Relaxed structures from a DFT study of Mg on Zn's site next to Mg on Zn's site in ZnO (P63mc)

They can include metastable forms, forms that only their symmetry keeps from distorting, and reference structures, such as a clean host or a free molecule. Many lattices were held, and may come from another functional. Learned potentials proposed many of the starting structures, and made any amorphous part.

A supercell with the defect (2 Mg, 70 O and 68 Zn atoms), relaxed in r2SCAN:
140
Lattice="0 11.2078 -5.2115 8.0885 -8.4059 -5.2115 -8.0885 -8.4059 -5.2115" pbc="T T T"
O 0.008 -9.343 -13.652
O 0 -3.734 -13.66
Zn -0.005 -7.471 -13.036
Zn -1.616 -4.667 -13.032
Zn 1.616 -4.67 -13.034
Zn -3.235 -1.869 -13.03
Zn 0.006 -1.864 -13.029
Zn 3.23 -1.866 -13.031
O -1.614 -10.275 -11.052
O 1.618 -10.291 -11.076
O -3.234 -7.473 -11.052
O 0.001 -7.473 -11.055
O 3.234 -7.473 -11.054
O -1.618 -4.67 -11.052
O 1.618 -4.669 -11.055
O -3.233 -1.868 -11.051
O 0.002 -1.868 -11.053
O 3.234 -1.868 -11.054
O -4.852 0.936 -11.051
O -1.616 0.934 -11.054
O 1.618 0.932 -11.051
O 4.852 0.934 -11.054
O 0.012 -13.069 -11.046
Zn -0.005 -14.939 -10.43
Zn -1.617 -12.147 -10.43
Mg 1.618 -12.138 -10.431
Zn 0.014 -9.344 -10.43
Zn -1.616 -6.538 -10.426
Zn 1.618 -6.536 -10.428
Zn -3.234 -3.735 -10.424
Zn 0 -3.736 -10.427
Zn 3.235 -3.735 -10.427
Zn -4.845 -0.929 -10.418
Zn -1.615 -0.933 -10.425
Zn 1.618 -0.935 -10.42
Zn 4.85 -0.934 -10.424
Zn -6.472 1.87 -10.425
Zn -3.232 1.869 -10.427
Zn 0.001 1.869 -10.425
Zn 3.235 1.869 -10.425
Zn 6.469 1.869 -10.426
O 1.618 -12.141 -8.47
O 0.003 -9.341 -8.45
O 3.232 -9.341 -8.45
O -1.616 -12.143 -8.449
O -3.234 -9.34 -8.447
O -4.852 -6.54 -8.446
O -1.616 -6.537 -8.447
O 1.618 -6.537 -8.449
O 4.852 -6.538 -8.447
O -6.471 -3.721 -8.426
O -3.235 -3.734 -8.444
O 0.001 -3.735 -8.447
O 3.235 -3.735 -8.447
O 6.472 -3.735 -8.444
O -4.861 -0.936 -8.441
O -1.615 -0.933 -8.447
O 1.618 -0.934 -8.443
O 4.852 -0.932 -8.447
O -6.471 1.867 -8.446
O -3.232 1.871 -8.448
O 0.001 1.87 -8.446
O 3.235 1.87 -8.445
O 6.468 1.871 -8.448
O -4.853 4.671 -8.448
O -1.615 4.671 -8.446
O 1.617 4.673 -8.443
O 4.852 4.67 -8.446
Zn -4.851 -10.274 -7.818
Zn -1.616 -10.276 -7.823
Zn 1.618 -10.282 -7.817
Zn 4.85 -10.274 -7.821
Zn -3.233 -7.472 -7.821
Zn 0.002 -7.473 -7.824
Zn 3.234 -7.473 -7.822
Zn -4.852 -4.676 -7.816
Zn -1.615 -4.669 -7.819
Zn 1.616 -4.67 -7.818
Zn 4.853 -4.669 -7.821
Mg -6.47 -1.857 -7.828
Zn -3.236 -1.861 -7.821
Zn 0 -1.869 -7.815
Zn 3.237 -1.869 -7.816
Zn 6.469 -1.862 -7.821
Zn -4.847 0.936 -7.821
Zn -1.616 0.936 -7.819
Zn 1.618 0.935 -7.818
Zn 4.851 0.937 -7.817
Zn -3.234 3.74 -7.821
Zn 0.001 3.737 -7.815
Zn 3.233 3.739 -7.816
Zn -1.621 6.538 -7.818
Zn 1.617 6.537 -7.803
O -6.471 -7.469 -5.84
O -3.233 -7.471 -5.841
O 0.002 -7.472 -5.842
O 3.234 -7.472 -5.841
O 6.469 -7.471 -5.842
O -4.864 -4.663 -5.834
O -1.615 -4.67 -5.84
O 1.618 -4.67 -5.84
O 4.851 -4.67 -5.84
O -3.239 -1.869 -5.841
O -0.001 -1.869 -5.838
O 3.236 -1.868 -5.838
O -1.618 0.934 -5.841
O 1.618 0.934 -5.839
O -3.235 3.736 -5.841
O 0.001 3.736 -5.836
O 3.235 3.736 -5.836
O -1.62 6.538 -5.839
O 1.618 6.536 -5.823
O -0.001 9.341 -5.84
Zn -4.848 -6.534 -5.219
Zn -1.614 -6.538 -5.214
Zn 1.618 -6.536 -5.211
Zn 4.85 -6.538 -5.214
Zn -3.236 -3.742 -5.218
Zn 0.002 -3.738 -5.208
Zn 3.235 -3.737 -5.208
Zn -4.866 -0.937 -5.219
Zn -1.621 -0.936 -5.214
Zn 1.617 -0.935 -5.212
Zn 4.857 -0.936 -5.213
Zn -3.237 1.867 -5.215
Zn -0.001 1.867 -5.213
Zn 3.237 1.867 -5.213
Zn -1.618 4.671 -5.212
Zn 1.617 4.662 -5.195
Zn -0.008 7.476 -5.207
O -3.237 -3.737 -3.237
O 0.002 -3.738 -3.23
O 3.234 -3.737 -3.23
O -1.618 -0.935 -3.235
O 1.618 -0.935 -3.234
O 0 1.866 -3.234
Zn 0 -1.869 -2.609
Zn -1.619 0.933 -2.61
Zn 1.617 0.932 -2.608
Zn -0.001 3.731 -2.603
